Relaxed structures from a DFT study of AlHCp adsorbed on Al-terminated RuAl(100)

They can include metastable forms and reference structures, such as a clean host or a free molecule. Learned potentials proposed many of the starting structures, and made any amorphous part.

A slab (Al49C5H6Ru36), relaxed in rev-vdW-DF2 with the first 48 atoms held:
96
Lattice="10.7907 0 0 -4.1503 9.9606 0 0 0 25" pbc="T T F"
Al 0 0 6
Al 4.15 0.83 6
Al 8.3 1.66 6
Al 1.66 2.49 6
Al 5.81 3.32 6
Al -0.83 4.15 6
Al 3.32 4.98 6
Al 7.471 5.81 6
Al 0.83 6.64 6
Al 4.98 7.471 6
Al -1.66 8.3 6
Al 2.49 9.131 6
Ru 2.075 0.415 7.496
Ru 6.225 1.245 7.496
Ru -0.415 2.075 7.496
Ru 3.735 2.905 7.496
Ru 7.886 3.735 7.496
Ru 1.245 4.565 7.496
Ru 5.395 5.395 7.496
Ru -1.245 6.225 7.496
Ru 2.905 7.056 7.496
Ru 7.055 7.886 7.496
Ru 0.415 8.716 7.496
Ru 4.565 9.546 7.496
Al 0 0 8.993
Al 4.15 0.83 8.993
Al 8.3 1.66 8.993
Al 1.66 2.49 8.993
Al 5.81 3.32 8.993
Al -0.83 4.15 8.993
Al 3.32 4.98 8.993
Al 7.471 5.81 8.993
Al 0.83 6.64 8.993
Al 4.98 7.471 8.993
Al -1.66 8.3 8.993
Al 2.49 9.131 8.993
Ru 2.075 0.415 10.489
Ru 6.225 1.245 10.489
Ru -0.415 2.075 10.489
Ru 3.735 2.905 10.489
Ru 7.886 3.735 10.489
Ru 1.245 4.565 10.489
Ru 5.395 5.395 10.489
Ru -1.245 6.225 10.489
Ru 2.905 7.056 10.489
Ru 7.055 7.886 10.489
Ru 0.415 8.716 10.489
Ru 4.565 9.546 10.489
Al 4.153 0.815 11.948
Al 10.787 0 11.957
Al 8.303 1.653 11.958
Al 1.656 2.495 11.954
Al 5.809 3.341 11.953
Al -0.832 4.152 11.956
Al 3.315 5.003 11.991
Al 7.463 5.807 11.956
Al 0.854 6.64 11.988
Al 4.954 7.471 12.003
Al -1.654 8.302 11.951
Al 2.501 9.111 11.991
Ru 2.08 0.421 13.512
Ru 6.219 1.277 13.495
Ru -0.417 2.076 13.501
Ru 3.74 2.875 13.492
Ru 7.881 3.732 13.522
Ru 1.247 4.578 13.518
Ru 5.378 5.425 13.525
Ru -1.254 6.222 13.505
Ru 7.075 7.892 13.5
Ru 0.43 8.697 13.506
Ru 4.563 9.525 13.537
Ru 2.903 7.056 14.039
Al 0.008 0.016 14.772
Al 4.148 0.801 14.772
Al 8.311 1.653 14.774
Al 1.647 2.494 14.773
Al 5.807 3.352 14.775
Al -0.83 4.14 14.773
Al 3.347 4.803 14.832
Al 7.472 5.801 14.769
Al -1.653 8.314 14.762
Al 2.45 9.305 14.829
Al 0.675 6.608 14.885
Al 5.208 7.521 14.951
Al 3.182 7.109 16.443
H 4.891 7.443 16.71
H -0.502 6.593 17.467
C 0.538 6.741 17.757
H 1.307 4.648 17.88
H 0.697 8.966 17.893
C 1.476 5.716 18.01
C 1.156 7.986 18.016
C 2.701 6.311 18.406
C 2.494 7.751 18.414
H 3.58 5.794 18.788
H 3.2 8.491 18.788

A slab (Al49C5H6Ru36), relaxed in rev-vdW-DF2 with the first 48 atoms held:
96
Lattice="10.7907 0 0 -4.1503 9.9606 0 0 0 25" pbc="T T F"
Al 0 0 6
Al 4.15 0.83 6
Al 8.3 1.66 6
Al 1.66 2.49 6
Al 5.81 3.32 6
Al -0.83 4.15 6
Al 3.32 4.98 6
Al 7.471 5.81 6
Al 0.83 6.64 6
Al 4.98 7.471 6
Al -1.66 8.3 6
Al 2.49 9.131 6
Ru 2.075 0.415 7.496
Ru 6.225 1.245 7.496
Ru -0.415 2.075 7.496
Ru 3.735 2.905 7.496
Ru 7.886 3.735 7.496
Ru 1.245 4.565 7.496
Ru 5.395 5.395 7.496
Ru -1.245 6.225 7.496
Ru 2.905 7.056 7.496
Ru 7.055 7.886 7.496
Ru 0.415 8.716 7.496
Ru 4.565 9.546 7.496
Al 0 0 8.993
Al 4.15 0.83 8.993
Al 8.3 1.66 8.993
Al 1.66 2.49 8.993
Al 5.81 3.32 8.993
Al -0.83 4.15 8.993
Al 3.32 4.98 8.993
Al 7.471 5.81 8.993
Al 0.83 6.64 8.993
Al 4.98 7.471 8.993
Al -1.66 8.3 8.993
Al 2.49 9.131 8.993
Ru 2.075 0.415 10.489
Ru 6.225 1.245 10.489
Ru -0.415 2.075 10.489
Ru 3.735 2.905 10.489
Ru 7.886 3.735 10.489
Ru 1.245 4.565 10.489
Ru 5.395 5.395 10.489
Ru -1.245 6.225 10.489
Ru 2.905 7.056 10.489
Ru 7.055 7.886 10.489
Ru 0.415 8.716 10.489
Ru 4.565 9.546 10.489
Al 4.153 0.814 11.948
Al 10.787 -0.001 11.956
Al 8.303 1.653 11.958
Al 1.657 2.494 11.954
Al 5.809 3.341 11.953
Al -0.832 4.152 11.955
Al 3.316 5.003 11.991
Al 7.463 5.807 11.956
Al 0.853 6.64 11.988
Al 4.954 7.47 12.003
Al -1.653 8.302 11.951
Al 2.501 9.11 11.991
Ru 2.081 0.42 13.513
Ru 6.219 1.277 13.494
Ru -0.417 2.075 13.5
Ru 3.741 2.875 13.492
Ru 7.881 3.732 13.522
Ru 1.247 4.577 13.517
Ru 5.378 5.424 13.526
Ru -1.254 6.221 13.505
Ru 7.075 7.891 13.501
Ru 0.43 8.695 13.507
Ru 4.564 9.525 13.536
Ru 2.902 7.055 14.038
Al 0.008 0.016 14.772
Al 4.149 0.801 14.773
Al 8.311 1.653 14.774
Al 1.646 2.494 14.773
Al 5.807 3.352 14.775
Al -0.829 4.139 14.771
Al 3.346 4.803 14.831
Al 7.473 5.801 14.77
Al -1.652 8.313 14.764
Al 2.451 9.305 14.829
Al 0.676 6.605 14.886
Al 5.208 7.521 14.951
Al 3.181 7.108 16.443
H 4.889 7.449 16.711
H -0.478 6.438 17.459
C 0.555 6.626 17.75
H 1.406 4.565 17.877
H 0.625 8.855 17.884
C 1.532 5.638 18.007
C 1.121 7.894 18.01
C 2.73 6.282 18.407
C 2.469 7.713 18.411
H 3.63 5.801 18.786
H 3.142 8.48 18.79

A slab (Al49C5H6Ru36), relaxed in rev-vdW-DF2 with the first 48 atoms held:
96
Lattice="10.7907 0 0 -4.1503 9.9606 0 0 0 25" pbc="T T F"
Al 0 0 6
Al 4.15 0.83 6
Al 8.3 1.66 6
Al 1.66 2.49 6
Al 5.81 3.32 6
Al -0.83 4.15 6
Al 3.32 4.98 6
Al 7.471 5.81 6
Al 0.83 6.64 6
Al 4.98 7.471 6
Al -1.66 8.3 6
Al 2.49 9.131 6
Ru 2.075 0.415 7.496
Ru 6.225 1.245 7.496
Ru -0.415 2.075 7.496
Ru 3.735 2.905 7.496
Ru 7.886 3.735 7.496
Ru 1.245 4.565 7.496
Ru 5.395 5.395 7.496
Ru -1.245 6.225 7.496
Ru 2.905 7.056 7.496
Ru 7.055 7.886 7.496
Ru 0.415 8.716 7.496
Ru 4.565 9.546 7.496
Al 0 0 8.993
Al 4.15 0.83 8.993
Al 8.3 1.66 8.993
Al 1.66 2.49 8.993
Al 5.81 3.32 8.993
Al -0.83 4.15 8.993
Al 3.32 4.98 8.993
Al 7.471 5.81 8.993
Al 0.83 6.64 8.993
Al 4.98 7.471 8.993
Al -1.66 8.3 8.993
Al 2.49 9.131 8.993
Ru 2.075 0.415 10.489
Ru 6.225 1.245 10.489
Ru -0.415 2.075 10.489
Ru 3.735 2.905 10.489
Ru 7.886 3.735 10.489
Ru 1.245 4.565 10.489
Ru 5.395 5.395 10.489
Ru -1.245 6.225 10.489
Ru 2.905 7.056 10.489
Ru 7.055 7.886 10.489
Ru 0.415 8.716 10.489
Ru 4.565 9.546 10.489
Al 3.318 4.997 11.949
Al 0.007 0.004 11.956
Al 4.154 0.808 11.991
Al 8.303 1.659 11.955
Al 1.662 2.469 11.953
Al 5.813 3.317 11.954
Al -0.833 4.158 11.957
Al 7.473 5.811 11.956
Al 0.82 6.661 11.991
Al 4.973 7.469 11.952
Al -1.634 8.301 12.003
Al 2.467 9.131 11.988
Ru 2.093 0.386 13.527
Ru 6.224 1.234 13.515
Ru -0.41 2.079 13.522
Ru 3.73 2.936 13.493
Ru 7.887 3.736 13.499
Ru 1.252 4.533 13.493
Ru 5.389 5.391 13.514
Ru -1.243 6.246 13.534
Ru 2.89 7.076 13.509
Ru 7.035 7.88 13.501
Ru 4.574 9.55 13.505
Ru 0.417 8.717 14.039
Al -0.002 0.009 14.77
Al 4.126 1.007 14.831
Al 8.299 1.673 14.769
Al 1.664 2.459 14.775
Al 5.824 3.317 14.773
Al -0.841 4.158 14.773
Al 3.321 5.01 14.773
Al 7.462 5.795 14.772
Al 0.869 6.465 14.829
Al 4.972 7.46 14.765
Al 2.643 9.169 14.885
Al -1.888 8.249 14.951
Al 0.14 8.659 16.443
H -1.567 8.311 16.71
H 3.747 9.547 17.466
H 2.827 7.046 17.833
C 2.732 9.276 17.756
H 5.882 1.305 17.937
C 5.835 0.222 18.04
C 2.262 7.964 17.986
C 0.905 8.035 18.391
C 0.542 9.443 18.43
H 0.292 7.211 18.754
H -0.391 9.846 18.822

A slab (Al49C5H6Ru36), relaxed in rev-vdW-DF2 with the first 48 atoms held:
96
Lattice="10.7907 0 0 -4.1503 9.9606 0 0 0 25" pbc="T T F"
Al 0 0 6
Al 4.15 0.83 6
Al 8.3 1.66 6
Al 1.66 2.49 6
Al 5.81 3.32 6
Al -0.83 4.15 6
Al 3.32 4.98 6
Al 7.471 5.81 6
Al 0.83 6.64 6
Al 4.98 7.471 6
Al -1.66 8.3 6
Al 2.49 9.131 6
Ru 2.075 0.415 7.496
Ru 6.225 1.245 7.496
Ru -0.415 2.075 7.496
Ru 3.735 2.905 7.496
Ru 7.886 3.735 7.496
Ru 1.245 4.565 7.496
Ru 5.395 5.395 7.496
Ru -1.245 6.225 7.496
Ru 2.905 7.056 7.496
Ru 7.055 7.886 7.496
Ru 0.415 8.716 7.496
Ru 4.565 9.546 7.496
Al 0 0 8.993
Al 4.15 0.83 8.993
Al 8.3 1.66 8.993
Al 1.66 2.49 8.993
Al 5.81 3.32 8.993
Al -0.83 4.15 8.993
Al 3.32 4.98 8.993
Al 7.471 5.81 8.993
Al 0.83 6.64 8.993
Al 4.98 7.471 8.993
Al -1.66 8.3 8.993
Al 2.49 9.131 8.993
Ru 2.075 0.415 10.489
Ru 6.225 1.245 10.489
Ru -0.415 2.075 10.489
Ru 3.735 2.905 10.489
Ru 7.886 3.735 10.489
Ru 1.245 4.565 10.489
Ru 5.395 5.395 10.489
Ru -1.245 6.225 10.489
Ru 2.905 7.056 10.489
Ru 7.055 7.886 10.489
Ru 0.415 8.716 10.489
Ru 4.565 9.546 10.489
Al 2.474 9.127 11.948
Al 0.023 0.005 11.991
Al 4.127 0.832 11.991
Al 8.321 1.667 11.953
Al 1.669 2.466 12.003
Al 5.803 3.32 11.958
Al -0.831 4.142 11.956
Al 3.321 4.977 11.956
Al 7.473 5.809 11.955
Al 0.828 6.647 11.951
Al 4.985 7.469 11.954
Al -1.669 8.322 11.988
Ru 6.258 1.251 13.493
Ru -0.382 2.07 13.527
Ru 3.717 2.896 13.535
Ru 7.884 3.729 13.522
Ru 1.243 4.586 13.5
Ru 5.396 5.393 13.5
Ru -1.246 6.215 13.505
Ru 2.907 7.063 13.513
Ru 7.066 7.891 13.516
Ru 0.39 8.722 13.508
Ru 4.535 9.539 13.493
Ru 2.076 0.412 14.039
Al 4.327 0.861 14.829
Al 8.331 1.669 14.775
Al 5.799 3.327 14.773
Al -0.839 4.149 14.77
Al 3.331 4.994 14.772
Al 7.459 5.807 14.77
Al 0.838 6.652 14.764
Al 4.989 7.459 14.773
Al 2.464 9.118 14.773
Al 6.467 9.916 14.831
Al -1.635 8.145 14.886
Al 1.62 2.72 14.951
Al 2.021 0.691 16.443
H 1.682 2.399 16.71
H -1.452 6.996 17.462
C -1.633 8.03 17.752
H 6.931 8.108 17.911
H 0.432 8.875 17.854
C -2.897 8.601 18.026
C -0.639 9.005 17.996
C 2.876 0.246 18.399
C -2.706 9.949 18.421
H 0.684 0.665 18.807
H 3.364 1.146 18.769

A slab (Al49C5H6Ru36), relaxed in rev-vdW-DF2 with the first 48 atoms held:
96
Lattice="10.7907 0 0 -4.1503 9.9606 0 0 0 25" pbc="T T F"
Al 0 0 6
Al 4.15 0.83 6
Al 8.3 1.66 6
Al 1.66 2.49 6
Al 5.81 3.32 6
Al -0.83 4.15 6
Al 3.32 4.98 6
Al 7.471 5.81 6
Al 0.83 6.64 6
Al 4.98 7.471 6
Al -1.66 8.3 6
Al 2.49 9.131 6
Ru 2.075 0.415 7.496
Ru 6.225 1.245 7.496
Ru -0.415 2.075 7.496
Ru 3.735 2.905 7.496
Ru 7.886 3.735 7.496
Ru 1.245 4.565 7.496
Ru 5.395 5.395 7.496
Ru -1.245 6.225 7.496
Ru 2.905 7.056 7.496
Ru 7.055 7.886 7.496
Ru 0.415 8.716 7.496
Ru 4.565 9.546 7.496
Al 0 0 8.993
Al 4.15 0.83 8.993
Al 8.3 1.66 8.993
Al 1.66 2.49 8.993
Al 5.81 3.32 8.993
Al -0.83 4.15 8.993
Al 3.32 4.98 8.993
Al 7.471 5.81 8.993
Al 0.83 6.64 8.993
Al 4.98 7.471 8.993
Al -1.66 8.3 8.993
Al 2.49 9.131 8.993
Ru 2.075 0.415 10.489
Ru 6.225 1.245 10.489
Ru -0.415 2.075 10.489
Ru 3.735 2.905 10.489
Ru 7.886 3.735 10.489
Ru 1.245 4.565 10.489
Ru 5.395 5.395 10.489
Ru -1.245 6.225 10.489
Ru 2.905 7.056 10.489
Ru 7.055 7.886 10.489
Ru 0.415 8.716 10.489
Ru 4.565 9.546 10.489
Al -1.645 8.304 11.948
Al 10.785 0.001 11.954
Al 4.152 0.823 11.951
Al 8.299 1.661 11.955
Al 1.659 2.494 11.956
Al 5.811 3.328 11.956
Al -0.822 4.151 11.958
Al 3.311 5.005 12.003
Al 7.45 5.803 11.953
Al 0.853 6.638 11.991
Al 4.958 7.466 11.991
Al 2.499 9.109 11.988
Ru 2.072 0.408 13.513
Ru 6.225 1.255 13.505
Ru -0.416 2.077 13.501
Ru 3.737 2.885 13.5
Ru 7.887 3.741 13.522
Ru 1.263 4.575 13.536
Ru 5.362 5.401 13.526
Ru -1.278 6.219 13.494
Ru 7.085 7.892 13.492
Ru 0.439 8.709 13.507
Ru 4.554 9.539 13.517
Ru 2.904 7.058 14.039
Al 10.782 0.011 14.773
Al 4.142 0.818 14.763
Al 8.311 1.664 14.771
Al 1.649 2.477 14.772
Al 5.82 3.322 14.77
Al -0.819 4.144 14.774
Al 7.44 5.801 14.775
Al 0.653 6.61 14.829
Al 5.154 7.515 14.832
Al -1.634 8.313 14.772
Al 2.463 9.286 14.886
Al 3.361 4.75 14.951
Al 2.96 6.779 16.443
H 3.303 5.072 16.71
H 6.328 0.455 17.462
C 2.386 9.387 17.753
H 0.345 8.486 17.857
H 4.614 9.369 17.908
C 1.419 8.385 17.997
C 3.665 8.85 18.024
C 2.087 7.202 18.401
C 3.511 7.496 18.418
H 1.623 6.288 18.768
H 4.29 6.841 18.808
